Relaxed structures: Fm-3m Cu(100) on P4/nmm Bi2OS2(001)

5 cells of Cu(100) on 2 of Bi2OS2(001), with [031] along [110]; the film is strained by −1.0% and −1.0% in the plane and +1.4% along its normal. The learned potential PET-MAD placed the film on the substrate, for up to three pairs of terminations. DFT then relaxed up to 6 Å on each side of the interface, with the rest of the substrate held and the rest of the film rigid, and the same atoms of each slab alone.

The interface (Bi16Cu35O8S16), relaxed in r2SCAN+rVV10:
75
Lattice="3.9508 3.9508 0 -3.9508 3.9508 0 0 0 51.2" pbc="T T F"
S 0.004 1.98 6.717
S 0.004 5.93 6.717
Bi -1.984 3.952 7.061
Bi 1.967 3.952 7.061
S -1.975 3.952 9.546
S 1.976 3.952 9.546
Bi 0 1.975 10.881
Bi 0 5.926 10.881
O 0 0 12.136
O -1.975 1.975 12.136
O 1.975 1.975 12.136
O 0 3.951 12.136
Bi -1.975 3.951 13.391
Bi 1.975 3.951 13.391
S 0 1.975 14.742
S 0 5.926 14.742
Bi 0 1.975 17.246
Bi 0 5.926 17.246
S -1.975 3.951 17.607
S 1.975 3.951 17.607
S 0 1.975 20.584
S 0 5.926 20.584
Bi -1.975 3.951 20.946
Bi 1.975 3.951 20.946
S -1.975 3.951 23.45
S 1.975 3.951 23.45
Bi 0 1.975 24.801
Bi 0 5.926 24.801
O 0 0 26.056
O -1.975 1.975 26.056
O 1.975 1.975 26.056
O 0 3.951 26.056
Bi -1.975 3.951 27.311
Bi 1.975 3.951 27.311
S 0 5.926 28.634
S 0.004 1.977 28.691
Bi 0.061 2.006 31.24
Bi 0.066 5.957 31.18
S -1.907 3.979 31.726
S 2.038 3.985 31.725
Cu -2.289 2.823 33.87
Cu 3.219 3.591 33.871
Cu 0.89 4.379 33.868
Cu -1.501 5.151 33.87
Cu 0.079 2.01 34.041
Cu 0.08 5.961 35.616
Cu 1.678 2.793 35.705
Cu -0.703 3.61 35.704
Cu -3.088 4.363 35.705
Cu 2.431 5.179 35.704
Cu 0.079 2.011 37.511
Cu -2.295 2.796 37.493
Cu 3.245 3.587 37.494
Cu 0.865 4.386 37.494
Cu -1.496 5.176 37.494
Cu 1.66 2.801 39.305
Cu -0.71 3.591 39.305
Cu -3.081 4.381 39.305
Cu 2.45 5.172 39.305
Cu 0.08 5.962 39.305
Cu 0.08 2.011 41.084
Cu -2.291 2.801 41.084
Cu 3.241 3.592 41.084
Cu 0.87 4.382 41.084
Cu -1.5 5.172 41.084
Cu 1.659 2.799 42.883
Cu -0.712 3.589 42.883
Cu -3.082 4.379 42.883
Cu 2.449 5.17 42.883
Cu 0.078 5.96 42.883
Cu 0.079 2.008 44.625
Cu -2.291 2.798 44.625
Cu 3.24 3.588 44.625
Cu 0.869 4.378 44.625
Cu -1.501 5.169 44.625

The strained slab of Fm-3m Cu(100) alone (Cu35), relaxed in r2SCAN+rVV10:
35
Lattice="3.9508 3.9508 0 -3.9508 3.9508 0 0 0 24" pbc="T T F"
Cu 0.084 2.014 6.642
Cu -2.287 2.804 6.642
Cu 3.244 3.595 6.642
Cu 0.874 4.384 6.642
Cu -1.497 5.175 6.642
Cu 1.664 2.805 8.395
Cu -0.707 3.595 8.395
Cu -3.077 4.385 8.395
Cu 2.454 5.175 8.395
Cu 0.084 5.965 8.395
Cu 0.084 2.015 10.199
Cu -2.287 2.805 10.199
Cu 3.244 3.595 10.199
Cu 0.874 4.385 10.199
Cu -1.497 5.176 10.199
Cu 1.664 2.805 12.001
Cu -0.706 3.595 12.001
Cu -3.077 4.386 12.001
Cu 2.454 5.176 12.001
Cu 0.084 5.966 12.001
Cu 0.084 2.015 13.78
Cu -2.286 2.806 13.78
Cu 3.245 3.596 13.78
Cu 0.874 4.386 13.78
Cu -1.496 5.176 13.78
Cu 1.663 2.803 15.578
Cu -0.708 3.593 15.578
Cu -3.078 4.383 15.578
Cu 2.453 5.173 15.578
Cu 0.083 5.964 15.578
Cu 0.083 2.012 17.321
Cu -2.287 2.802 17.321
Cu 3.244 3.592 17.321
Cu 0.874 4.382 17.321
Cu -1.497 5.173 17.321
